Relaxed point defects in SrNaBi2O6 (Pmc21)

Each is one defect in a periodic cell, named by the atoms that it adds and removes. Nearby atoms may have rearranged, and its site needn't be the most stable one. Unless it was free, the lattice is the bulk crystal's, which may come from another functional.

One O vacancy (Bi16Na8O47Sr8), relaxed in PBEsol:
79
Lattice="0 11.6723 0 8.3209 5.8361 -5.8978 -16.6419 -23.3445 0" pbc="T T T"
Sr -8.307 -13.177 -5.684
O -4.233 -3.752 -5.703
Sr -0.009 -1.539 -5.675
Sr 0.001 4.289 -5.693
O -4.057 -9.626 -5.571
Sr -8.288 -7.343 -5.633
O 4.064 7.819 -5.582
O 4.261 2.137 -5.496
O -5.874 -6.224 -4.989
O -2.404 -0.44 -4.911
O 2.379 5.365 -4.914
O 5.903 11.29 -4.881
O -5.929 -12.094 -4.773
O 2.406 -0.486 -4.829
O 5.873 5.412 -4.805
O -2.434 -6.19 -4.717
O -10.006 -14.727 -4.262
O -1.528 2.694 -4.289
O 1.623 2.667 -4.299
O -9.856 -8.967 -4.247
O -6.669 -8.853 -4.172
O -6.731 -3.192 -4.249
O -1.681 -3.121 -4.198
O 1.561 8.48 -4.214
Na -3.84 -4.275 -3.364
O -8.327 -12.626 -3.151
O -0.01 -0.925 -3.174
O 0.023 4.869 -3.159
O -8.419 -6.69 -3.109
Na -4.2 1.461 -3.14
Na 4.094 7.323 -3.147
Na 4.19 13.164 -3.117
Bi -10.486 -13.101 -3.006
Bi -10.459 -7.256 -2.987
Bi -6.182 -1.478 -2.988
Bi -2.143 -1.439 -3.002
Bi -2.134 4.357 -2.968
Bi 2.159 4.38 -3.019
Bi 2.128 10.224 -2.993
Bi -6.124 -7.234 -2.947
Sr -8.466 -4.238 -2.764
O -12.475 -19.564 -2.663
O -12.501 -13.717 -2.658
Sr -8.266 -10.137 -2.728
O -4.164 -2.082 -2.661
Sr 0.016 1.531 -2.718
Sr -0.023 7.343 -2.697
O -4.074 -7.96 -2.6
O -2.405 0.344 -1.973
O 2.371 12.114 -2.003
O -10.72 -11.334 -1.948
O -10.829 -5.412 -1.907
O -5.916 0.347 -1.896
O 2.361 6.141 -1.931
O -2.461 6.227 -1.86
O -9.918 -8.497 -1.368
O -6.755 -2.707 -1.408
O 1.612 3.141 -1.351
O 1.588 9.03 -1.37
O -9.974 -14.352 -1.312
O -6.73 -8.609 -1.259
O -1.609 -2.673 -1.3
O -1.546 3.176 -1.35
O -8.39 -4.888 -0.255
Na -12.404 -13.171 -0.192
O -8.284 -10.748 -0.155
Na -12.534 -7.287 -0.243
Na -4.123 -1.448 -0.232
O 0.058 0.989 -0.171
O -0.073 6.833 -0.154
Bi -14.501 -10.25 -0.064
Bi -10.482 -10.215 -0.076
Bi -2.186 1.431 -0.05
Na -4.095 4.245 -0.127
Bi -14.456 -16.028 -0.014
Bi -10.442 -4.412 -0.03
Bi -6.095 -4.384 -0.02
Bi -6.223 1.427 -0.019
Bi -2.135 7.312 -0.007
